Relaxed structures: P21/m Bi2In4S9(001) on I-42d CuGaSe2(110)

2 cells of Bi2In4S9(001) on 2 of CuGaSe2(110), with [010] along [1-10]; the film is strained by +0.8% and −0.8% in the plane and +0.0% along its normal. The learned potential PET-MAD placed the film on the substrate, for up to three pairs of terminations. DFT then relaxed up to 6 Å on each side of the interface, with the rest of the substrate held and the rest of the film rigid, and the same atoms of each slab alone.

The strained slab of P21/m Bi2In4S9(001) alone (16 Bi, 32 In and 72 S atoms), relaxed in r2SCAN+rVV10:
120
Lattice="4.6083 6.4309 0 -8.9742 6.4309 0 0 0 50.4" pbc="T T F"
Bi -6.038 6.792 7.066
Bi -3.734 10.008 7.066
S -8.533 6.147 7.407
S -6.229 9.363 7.407
S -5.416 6.348 9.412
S -3.112 9.564 9.412
S 0.822 1.875 10.332
S 3.126 5.09 10.332
In -7.926 5.71 10.319
In -5.622 8.925 10.319
In -0.009 2.472 12.544
S -6.931 4.999 12.458
In 2.296 5.687 12.544
S -4.627 8.214 12.458
S -2.26 1.652 13.15
S 0.045 4.867 13.15
S -3.679 5.076 14.084
In -5.75 6.588 14.091
S -1.375 8.291 14.084
In -3.446 9.804 14.091
S 1.159 1.632 14.591
S 3.463 4.847 14.59
In -1.233 0.917 15.549
In 1.071 4.132 15.549
Bi -2.322 6.51 15.862
Bi -0.018 9.725 15.862
S -6.725 4.861 16.038
S -4.421 8.076 16.038
S -1.326 3.436 16.366
S 0.979 6.651 16.366
S -0.324 0.244 17.838
S 1.98 3.46 17.838
S -3.902 5.252 18.165
S -1.598 8.468 18.165
Bi -6.013 6.811 18.345
Bi -3.709 10.027 18.345
In -0.421 2.76 18.653
In 1.884 5.976 18.653
S -2.736 2.003 19.687
S -0.432 5.218 19.687
In -4.806 3.465 20.077
S -6.918 5.005 20.14
In -2.502 6.68 20.077
S -4.613 8.22 20.14
S 0.632 1.997 20.996
S 2.936 5.212 20.996
S -3.678 5.088 21.677
S -1.374 8.304 21.677
In -1.54 1.12 21.807
In 0.764 4.335 21.807
Bi -6.048 6.818 23.545
Bi -3.744 10.034 23.545
S -2.575 1.883 23.884
In -2.746 4.443 23.921
S -0.271 5.099 23.884
S -8.689 6.273 23.885
In -0.442 7.658 23.921
S -6.384 9.488 23.885
S -5.538 3.99 24.264
S -3.233 7.206 24.264
S -6.077 6.825 26.135
S -3.772 10.04 26.135
S -0.06 2.501 26.509
S -2.92 4.542 26.505
S 2.244 5.717 26.509
In -8.858 6.37 26.471
S -0.615 7.758 26.505
In -6.553 9.585 26.471
Bi -5.556 4 26.852
Bi -3.252 7.215 26.852
In -1.081 3.252 28.596
In 1.223 6.467 28.596
S -7.932 5.723 28.719
S -5.628 8.938 28.719
S -3.264 2.38 29.393
S -0.96 5.595 29.393
S -4.689 5.802 30.256
In -6.798 7.344 30.317
S -2.384 9.018 30.256
In -4.494 10.559 30.317
S 0.103 2.372 30.715
S 2.407 5.588 30.715
In -2.214 1.62 31.741
In 0.09 4.835 31.741
Bi -3.303 7.213 32.054
Bi -0.999 10.428 32.054
S -7.706 5.564 32.231
S -5.402 8.779 32.231
S -2.306 4.139 32.559
S -0.002 7.354 32.559
S -1.305 0.947 34.03
S 0.999 4.163 34.03
S -4.882 5.955 34.357
S -2.578 9.17 34.357
Bi -6.994 7.514 34.538
Bi -4.69 10.73 34.538
In -1.401 3.463 34.846
In 0.903 6.679 34.846
S -3.717 2.705 35.879
S -1.413 5.921 35.879
In -5.811 4.195 36.323
S -7.897 5.71 36.305
In -3.506 7.41 36.323
S -5.593 8.925 36.305
S -0.296 2.674 37.225
S 2.009 5.889 37.225
In -2.515 1.831 37.897
In -0.211 5.046 37.897
S -4.637 5.789 37.937
S -2.333 9.005 37.937
S -3.397 2.473 40.06
In -3.629 5.073 40.093
S -1.093 5.689 40.06
In -1.325 8.288 40.093
S -6.135 4.432 40.983
S -3.83 7.647 40.983
S -3.008 4.62 42.939
S -0.704 7.836 42.939
Bi -5.487 3.965 43.333
Bi -3.183 7.18 43.333
